Relaxed structures from a DFT study of CHNH adsorbed on Ru/Si-terminated CsCl-type RuSi(110)

They can include metastable forms and reference structures, such as a clean host or a free molecule. Learned potentials proposed many of the starting structures, and made any amorphous part.

A slab (CH2NRu32Si32), relaxed in rev-vdW-DF2 with the first 32 atoms held:
68
Lattice="10.1525 0 0 -3.3842 9.5719 0 0 0 22.5" pbc="T T F"
Ru 0.846 1.196 6
Si 3.384 1.196 6
Ru 5.922 1.196 6
Si 8.46 1.196 6
Si 0 3.59 6
Ru 2.538 3.59 6
Si 5.076 3.59 6
Ru 7.614 3.59 6
Ru -0.846 5.982 6
Si 1.692 5.982 6
Ru 4.23 5.982 6
Si 6.768 5.982 6
Si -1.692 8.375 6
Ru 0.846 8.375 6
Si 3.384 8.375 6
Ru 5.922 8.375 6
Si 0 0 8.072
Ru 2.538 0 8.072
Si 5.076 0 8.072
Ru 7.614 0 8.072
Ru -0.846 2.393 8.072
Si 1.692 2.393 8.072
Ru 4.23 2.393 8.072
Si 6.768 2.393 8.072
Si -1.692 4.786 8.072
Ru 0.846 4.786 8.072
Si 3.384 4.786 8.072
Ru 5.922 4.786 8.072
Ru -2.538 7.179 8.072
Si 0 7.179 8.072
Ru 2.538 7.179 8.072
Si 5.076 7.179 8.072
Ru 0.847 1.202 10.087
Ru 5.92 1.199 10.09
Ru 2.505 3.613 10.116
Ru 7.619 3.592 10.087
Ru -0.813 5.959 10.117
Ru 4.206 6.009 10.121
Ru 0.879 8.361 10.121
Ru 5.926 8.374 10.09
Si 3.383 1.198 10.181
Si 8.456 1.19 10.174
Si -0.02 3.561 10.185
Si 5.082 3.583 10.183
Si 1.688 5.977 10.221
Si 6.77 5.982 10.181
Si -1.701 8.378 10.183
Si 3.404 8.404 10.154
Ru 2.522 0.025 12.123
Ru 4.228 2.374 12.126
Ru 9.283 2.36 12.124
Ru 5.951 4.779 12.124
Ru 7.598 7.171 12.126
Ru 4.217 9.554 12.118
Ru 0.854 4.797 12.241
Si 3.456 4.756 12.183
Si -0.052 7.237 12.183
Si 1.678 2.398 12.27
Si 6.748 2.383 12.286
Si -1.682 4.775 12.27
Ru 2.497 7.122 12.273
Si 5.065 7.168 12.3
Si 6.765 9.549 12.285
Si 1.685 9.558 12.301
N 1.302 5.426 14.226
C 2.05 6.485 14.173
H 1.025 5.034 15.132
H 2.386 6.957 15.112

A slab (CH2NRu32Si32), relaxed in rev-vdW-DF2 with the first 32 atoms held:
68
Lattice="10.1525 0 0 -3.3842 9.5719 0 0 0 22.5" pbc="T T F"
Ru 0.846 1.196 6
Si 3.384 1.196 6
Ru 5.922 1.196 6
Si 8.46 1.196 6
Si 0 3.59 6
Ru 2.538 3.59 6
Si 5.076 3.59 6
Ru 7.614 3.59 6
Ru -0.846 5.982 6
Si 1.692 5.982 6
Ru 4.23 5.982 6
Si 6.768 5.982 6
Si -1.692 8.375 6
Ru 0.846 8.375 6
Si 3.384 8.375 6
Ru 5.922 8.375 6
Si 0 0 8.072
Ru 2.538 0 8.072
Si 5.076 0 8.072
Ru 7.614 0 8.072
Ru -0.846 2.393 8.072
Si 1.692 2.393 8.072
Ru 4.23 2.393 8.072
Si 6.768 2.393 8.072
Si -1.692 4.786 8.072
Ru 0.846 4.786 8.072
Si 3.384 4.786 8.072
Ru 5.922 4.786 8.072
Ru -2.538 7.179 8.072
Si 0 7.179 8.072
Ru 2.538 7.179 8.072
Si 5.076 7.179 8.072
Ru 0.855 1.2 10.086
Si 3.421 1.237 10.124
Ru 5.926 1.206 10.075
Ru 2.559 3.587 10.073
Ru 7.623 3.598 10.09
Ru 4.248 5.975 10.095
Ru 0.834 8.392 10.124
Ru 5.927 8.361 10.117
Si 8.447 1.198 10.178
Si 0.008 3.577 10.157
Si 5.09 3.606 10.181
Ru -0.865 6.019 10.162
Si 1.721 5.968 10.176
Si 6.766 5.991 10.188
Si -1.69 8.393 10.207
Si 3.376 8.378 10.171
Ru 4.242 2.392 12.105
Ru 9.302 2.388 12.122
Ru 0.862 4.706 12.103
Ru 5.969 4.803 12.136
Ru 2.583 7.171 12.126
Ru 4.155 9.566 12.125
Ru 2.479 0.063 12.186
Si 10.02 0.057 12.188
Si 6.757 2.373 12.239
Si 8.457 4.735 12.201
Ru -2.555 7.369 12.248
Si 1.681 2.365 12.336
Si 3.382 4.782 12.254
Si 0.169 7.03 12.315
Si 5.11 7.194 12.329
Si 1.611 9.517 12.32
N -0.902 7.261 13.808
C -1.449 8.518 13.816
H -1.018 6.612 14.598
H -1.969 8.814 14.737

A slab (CH2NRu32Si32), relaxed in rev-vdW-DF2 with the first 32 atoms held:
68
Lattice="10.1525 0 0 -3.3842 9.5719 0 0 0 22.5" pbc="T T F"
Ru 0.846 1.196 6
Si 3.384 1.196 6
Ru 5.922 1.196 6
Si 8.46 1.196 6
Si 0 3.59 6
Ru 2.538 3.59 6
Si 5.076 3.59 6
Ru 7.614 3.59 6
Ru -0.846 5.982 6
Si 1.692 5.982 6
Ru 4.23 5.982 6
Si 6.768 5.982 6
Si -1.692 8.375 6
Ru 0.846 8.375 6
Si 3.384 8.375 6
Ru 5.922 8.375 6
Si 0 0 8.072
Ru 2.538 0 8.072
Si 5.076 0 8.072
Ru 7.614 0 8.072
Ru -0.846 2.393 8.072
Si 1.692 2.393 8.072
Ru 4.23 2.393 8.072
Si 6.768 2.393 8.072
Si -1.692 4.786 8.072
Ru 0.846 4.786 8.072
Si 3.384 4.786 8.072
Ru 5.922 4.786 8.072
Ru -2.538 7.179 8.072
Si 0 7.179 8.072
Ru 2.538 7.179 8.072
Si 5.076 7.179 8.072
Ru 0.829 1.222 10.06
Ru 5.921 1.216 10.064
Ru 2.567 3.587 10.077
Ru 7.631 3.61 10.08
Ru -0.821 6.008 10.117
Ru 4.231 5.991 10.094
Ru 5.919 8.383 10.075
Si 3.377 1.201 10.168
Si 8.454 1.206 10.165
Si -0.004 3.582 10.171
Si 5.082 3.578 10.177
Si 1.705 5.971 10.201
Si 6.762 5.965 10.164
Si -1.726 8.383 10.156
Ru 0.894 8.363 10.214
Si 3.388 8.371 10.164
Ru 2.442 0.042 12.088
Ru 7.588 0.006 12.079
Ru 4.232 2.352 12.136
Ru 9.276 2.391 12.123
Ru 0.887 4.707 12.096
Ru 5.931 4.747 12.12
Ru 7.555 7.152 12.107
Ru 2.71 7.071 12.217
Si 5.031 0.027 12.346
Si 1.673 2.39 12.296
Si 6.752 2.364 12.284
Si 3.414 4.705 12.252
Si -1.683 4.777 12.284
Si -0.209 7.214 12.272
Si 5.122 7.163 12.292
Si 6.724 9.552 12.266
C 1.067 7.164 13.655
N 1.82 8.325 13.746
H 1.088 6.484 14.512
H 2.429 8.456 14.562

A slab (CH2NRu32Si32), relaxed in rev-vdW-DF2 with the first 32 atoms held:
68
Lattice="10.1525 0 0 -3.3842 9.5719 0 0 0 22.5" pbc="T T F"
Ru 0.846 1.196 6
Si 3.384 1.196 6
Ru 5.922 1.196 6
Si 8.46 1.196 6
Si 0 3.59 6
Ru 2.538 3.59 6
Si 5.076 3.59 6
Ru 7.614 3.59 6
Ru -0.846 5.982 6
Si 1.692 5.982 6
Ru 4.23 5.982 6
Si 6.768 5.982 6
Si -1.692 8.375 6
Ru 0.846 8.375 6
Si 3.384 8.375 6
Ru 5.922 8.375 6
Si 0 0 8.072
Ru 2.538 0 8.072
Si 5.076 0 8.072
Ru 7.614 0 8.072
Ru -0.846 2.393 8.072
Si 1.692 2.393 8.072
Ru 4.23 2.393 8.072
Si 6.768 2.393 8.072
Si -1.692 4.786 8.072
Ru 0.846 4.786 8.072
Si 3.384 4.786 8.072
Ru 5.922 4.786 8.072
Ru -2.538 7.179 8.072
Si 0 7.179 8.072
Ru 2.538 7.179 8.072
Si 5.076 7.179 8.072
Ru 0.86 1.197 10.099
Ru 5.964 1.181 10.111
Ru 2.53 3.588 10.084
Ru 7.62 3.597 10.095
Ru -0.846 5.991 10.087
Ru 4.23 5.965 10.053
Ru 0.857 8.386 10.095
Ru 5.9 8.421 10.086
Si 3.382 1.196 10.184
Si 8.471 1.224 10.171
Si 0.003 3.589 10.18
Si 5.077 3.592 10.173
Si 1.694 5.973 10.174
Si 6.745 5.994 10.195
Si 3.398 8.348 10.205
Si -1.691 8.374 10.181
Ru -0.834 2.381 12.123
Ru 4.222 2.41 12.111
Ru 0.833 4.783 12.122
Ru 5.914 4.774 12.141
Ru 2.556 7.131 12.112
Ru 7.576 7.186 12.121
Ru -0.833 9.556 12.137
Si 5.057 0.019 12.238
Si 6.766 9.549 12.209
Si 1.703 2.404 12.266
Si 6.76 2.378 12.278
Si 3.397 4.799 12.283
Si 8.454 4.79 12.254
Si -0.006 7.173 12.276
Ru 4.182 9.555 12.264
Si 5.094 7.083 12.686
C 4.468 9.021 14.189
N 4.841 7.774 14.404
H 7.707 0.092 15.072
H 5.021 7.407 15.346

A slab (CH2NRu32Si32), relaxed in rev-vdW-DF2 with the first 32 atoms held:
68
Lattice="10.1525 0 0 -3.3842 9.5719 0 0 0 22.5" pbc="T T F"
Ru 0.846 1.196 6
Si 3.384 1.196 6
Ru 5.922 1.196 6
Si 8.46 1.196 6
Si 0 3.59 6
Ru 2.538 3.59 6
Si 5.076 3.59 6
Ru 7.614 3.59 6
Ru -0.846 5.982 6
Si 1.692 5.982 6
Ru 4.23 5.982 6
Si 6.768 5.982 6
Si -1.692 8.375 6
Ru 0.846 8.375 6
Si 3.384 8.375 6
Ru 5.922 8.375 6
Si 0 0 8.072
Ru 2.538 0 8.072
Si 5.076 0 8.072
Ru 7.614 0 8.072
Ru -0.846 2.393 8.072
Si 1.692 2.393 8.072
Ru 4.23 2.393 8.072
Si 6.768 2.393 8.072
Si -1.692 4.786 8.072
Ru 0.846 4.786 8.072
Si 3.384 4.786 8.072
Ru 5.922 4.786 8.072
Ru -2.538 7.179 8.072
Si 0 7.179 8.072
Ru 2.538 7.179 8.072
Si 5.076 7.179 8.072
Ru 0.869 1.237 10.086
Ru 5.945 1.209 10.061
Ru 2.565 3.639 10.1
Ru 7.629 3.609 10.083
Ru -0.836 6.002 10.082
Ru 4.266 6.046 10.11
Ru 0.852 8.387 10.081
Ru 5.963 8.415 10.074
Si 3.363 1.171 10.152
Si 8.47 1.192 10.162
Si -0.004 3.58 10.167
Si 5.065 3.586 10.2
Si 1.7 5.989 10.239
Si 6.769 5.953 10.2
Si -1.705 8.362 10.166
Si 3.366 8.371 10.181
Ru 7.62 0.001 12.083
Ru 4.203 2.26 12.086
Ru 9.287 2.369 12.121
Ru 0.768 4.725 12.129
Ru 7.596 7.158 12.128
Ru -0.898 9.518 12.113
Si 6.745 2.369 12.238
Ru 5.853 4.705 12.169
Si 0.02 7.154 12.24
Ru 2.49 7.25 12.165
Si 1.639 2.297 12.325
Si 8.343 4.737 12.286
Si 5.144 7.22 12.285
Si 1.663 9.513 12.272
Si 6.746 9.564 12.302
Si 3.129 4.405 12.506
N 4.051 6.688 13.636
C 4.329 5.241 13.659
H 3.997 7.158 14.543
H 4.57 4.831 14.647
